Relaxed structures: P4/mmm TiAl(110) on P-3m1 MgBe2N2(10-11)

4 cells of TiAl(110) on 4 of MgBe2N2(10-11), with [1-1-1] along [1-210]; the film is strained by +3.8% and −0.7% in the plane and −1.5% along its normal. The learned potential PET-MAD placed the film on the substrate, for up to three pairs of terminations. DFT then relaxed up to 6 Å on each side of the interface, with the rest of the substrate held and the rest of the film rigid, and the same atoms of each slab alone.

The interface (24 Al, 56 Be, 28 Mg, 56 N and 24 Ti atoms), relaxed in r2SCAN+rVV10:
188
Lattice="-5.8744 0 0 0 -11.3149 0 0 0 40.32" pbc="T T F"
Be -2.939 -9.276 7.101
Be -0.002 -9.276 7.101
Be -4.407 -3.618 7.101
Be -1.47 -3.618 7.101
N -4.407 -8.495 7.393
N -1.469 -8.495 7.393
N -2.938 -2.837 7.393
N -0.001 -2.837 7.393
Mg -2.937 -6.801 7.472
Mg 0 -6.801 7.472
Mg -4.406 -1.143 7.472
Mg -1.469 -1.143 7.472
N -2.938 -10.852 7.703
N -0.001 -10.852 7.703
N -4.407 -5.194 7.703
N -1.47 -5.194 7.703
Be -4.407 -10.118 8.249
Be -1.47 -10.118 8.249
Be -2.938 -4.461 8.249
Be -0.001 -4.461 8.249
Be -4.406 -8.151 9.143
Be -1.469 -8.151 9.143
Be -2.937 -2.494 9.143
Be 0 -2.494 9.143
N -2.938 -7.353 9.68
N -0.001 -7.353 9.68
N -4.406 -1.696 9.68
N -1.469 -1.696 9.68
Mg -4.406 -5.721 9.816
Mg -1.469 -5.721 9.816
Mg -2.937 -0.064 9.816
Mg 0 -0.064 9.816
N -4.406 -9.738 9.965
N -1.469 -9.738 9.965
N -2.937 -4.08 9.965
N 0 -4.08 9.965
Be -2.938 -8.934 10.486
Be 0 -8.934 10.486
Be -4.406 -3.276 10.486
Be -1.469 -3.276 10.486
Be -2.937 -7.013 11.406
Be 0 -7.013 11.406
Be -4.406 -1.355 11.406
Be -1.469 -1.355 11.406
N -4.406 -6.204 11.948
N -1.469 -6.204 11.948
N -2.937 -0.546 11.948
N 0 -0.546 11.948
Mg -4.406 -10.232 12.077
Mg -1.469 -10.232 12.077
Mg -2.937 -4.575 12.077
Mg 0 -4.575 12.077
N -2.937 -8.604 12.206
N 0 -8.604 12.206
N -4.406 -2.946 12.206
N -1.469 -2.946 12.206
Be -4.406 -7.794 12.748
Be -1.469 -7.794 12.748
Be -2.937 -2.136 12.748
Be 0 -2.136 12.748
Be -4.406 -5.869 13.678
Be -1.469 -5.869 13.678
Be -2.937 -0.212 13.678
Be 0 -0.212 13.678
N -4.406 -10.717 14.22
N -1.469 -10.717 14.22
N -2.937 -5.06 14.22
N 0 -5.06 14.22
Mg -2.937 -9.088 14.349
Mg 0 -9.088 14.349
Mg -4.406 -3.431 14.349
Mg -1.469 -3.431 14.349
N -4.406 -7.46 14.479
N -1.469 -7.46 14.479
N -2.937 -1.802 14.479
N 0 -1.802 14.479
Be -2.937 -6.65 15.02
Be 0 -6.65 15.02
Be -4.406 -0.993 15.02
Be -1.469 -0.993 15.02
Be -4.406 -10.383 15.95
Be -1.469 -10.383 15.95
Be -2.937 -4.726 15.95
Be 0 -4.726 15.95
N -2.937 -9.574 16.492
N 0 -9.574 16.492
N -4.406 -3.916 16.492
N -1.469 -3.916 16.492
Mg -4.406 -7.945 16.621
Mg -1.469 -7.945 16.621
Mg -2.937 -2.287 16.621
Mg 0 -2.287 16.621
N -2.937 -6.316 16.75
N 0 -6.316 16.75
N -4.406 -0.659 16.75
N -1.469 -0.659 16.75
Be -2.937 -11.164 17.292
Be 0 -11.164 17.292
Be -4.406 -5.507 17.292
Be -1.469 -5.507 17.292
Be -5.858 -9.243 18.23
Be -2.918 -9.243 18.228
Be -4.423 -3.586 18.22
Be -1.486 -3.587 18.217
N -0.024 -2.786 18.742
N -4.396 -8.434 18.773
N -1.449 -8.43 18.772
N -2.943 -2.788 18.753
Mg -2.935 -6.795 18.895
Mg -0.001 -6.792 18.898
Mg -4.407 -1.136 18.877
Mg -1.469 -1.136 18.892
N -5.854 -10.825 19.024
N -2.913 -10.826 19.019
N -4.426 -5.175 19.025
N -1.491 -5.178 19.031
Be -0.033 -4.377 19.55
Be -4.366 -10.039 19.562
Be -1.44 -10.037 19.559
Be -2.972 -4.376 19.56
Be -0.031 -2.418 20.448
Be -4.378 -8.07 20.482
Be -1.418 -8.075 20.497
Be -2.984 -2.418 20.455
N -4.418 -1.643 20.932
N -2.938 -7.317 21.033
N -5.871 -7.299 21.093
N -1.457 -1.652 21.055
Mg -5.787 -0.043 21.237
N -4.327 -9.69 21.293
N -1.409 -9.67 21.28
Mg -4.484 -5.669 21.262
Mg -1.544 -5.683 21.264
N -3.018 -4.007 21.298
N -0.052 -4.008 21.261
Mg -2.879 -0.074 21.272
Be -2.874 -8.893 21.683
Be -1.553 -3.215 21.716
Be -4.481 -3.15 21.716
Be -5.76 -8.88 21.752
Al -1.147 -9.951 23.417
Al -3.3 -7.124 23.437
Al -0.333 -4.292 23.469
Ti -0.965 -1.492 23.521
Ti -4.144 -9.968 23.589
Ti -0.359 -7.137 23.556
Ti -3.206 -4.245 23.556
Al -3.832 -1.473 23.628
Ti -4.885 -5.733 25.438
Al -1.964 -5.725 25.44
Al -2.366 -0.041 25.44
Ti -2.212 -8.543 25.496
Al -5.08 -2.892 25.459
Ti -2.108 -2.863 25.5
Ti -5.354 -0.051 25.471
Al -5.155 -8.529 25.592
Ti -3.686 -9.963 27.443
Al -0.766 -9.938 27.45
Al -3.607 -7.134 27.446
Ti -3.582 -4.312 27.418
Al -0.637 -4.305 27.415
Al -3.684 -1.468 27.409
Ti -0.751 -1.462 27.44
Ti -0.682 -7.112 27.451
Al -5.111 -8.538 29.376
Ti -2.175 -8.54 29.374
Ti -5.112 -5.711 29.374
Al -2.174 -5.709 29.376
Al -5.111 -2.881 29.376
Ti -2.175 -2.883 29.374
Ti -5.112 -0.054 29.374
Al -2.174 -0.052 29.376
Ti -3.643 -9.952 31.302
Al -0.707 -9.951 31.35
Al -3.644 -7.122 31.35
Ti -0.706 -7.124 31.302
Ti -3.643 -4.295 31.302
Al -0.707 -4.294 31.35
Al -3.644 -1.465 31.35
Ti -0.706 -1.466 31.302
Ti -2.181 -8.54 33.241
Ti -5.118 -5.711 33.241
Ti -2.181 -2.882 33.241
Ti -5.118 -0.054 33.241
Al -5.115 -8.538 33.254
Al -2.178 -5.71 33.254
Al -5.115 -2.881 33.254
Al -2.178 -0.052 33.254

The strained slab of P4/mmm TiAl(110) alone (24 Al and 24 Ti atoms), relaxed in r2SCAN+rVV10:
48
Lattice="-5.8744 0 0 0 -11.3149 0 0 0 23.04" pbc="T T F"
Ti -3.645 -9.937 6.686
Al -0.707 -9.937 6.665
Al -3.644 -7.108 6.665
Ti -0.708 -7.109 6.687
Ti -3.643 -4.279 6.687
Al -0.706 -4.279 6.666
Al -3.643 -1.45 6.665
Ti -0.707 -1.451 6.686
Al -5.112 -8.522 8.557
Ti -2.175 -8.522 8.622
Ti -5.111 -5.693 8.622
Al -2.175 -5.693 8.557
Al -5.112 -2.865 8.557
Ti -2.174 -2.864 8.622
Ti -5.112 -0.036 8.621
Al -2.175 -0.036 8.557
Al -0.705 -9.936 10.544
Al -3.642 -7.107 10.544
Al -0.705 -4.279 10.544
Al -3.642 -1.45 10.544
Ti -3.643 -9.936 10.558
Ti -0.705 -7.107 10.559
Ti -3.642 -4.279 10.559
Ti -0.705 -1.45 10.558
Al -5.11 -8.52 12.482
Ti -2.173 -8.523 12.48
Ti -5.111 -5.694 12.48
Al -2.173 -5.692 12.482
Al -5.11 -2.863 12.482
Ti -2.173 -2.865 12.48
Ti -5.111 -0.036 12.48
Al -2.173 -0.034 12.482
Ti -3.642 -9.935 14.409
Ti -0.705 -7.106 14.409
Ti -3.642 -4.277 14.409
Ti -0.705 -1.448 14.409
Al -0.705 -9.934 14.456
Al -3.643 -7.105 14.456
Al -0.705 -4.276 14.456
Al -3.643 -1.447 14.456
Ti -2.18 -8.522 16.347
Ti -5.117 -5.694 16.347
Ti -2.18 -2.865 16.347
Ti -5.117 -0.036 16.347
Al -5.113 -8.521 16.36
Al -2.176 -5.692 16.36
Al -5.113 -2.863 16.36
Al -2.176 -0.035 16.36
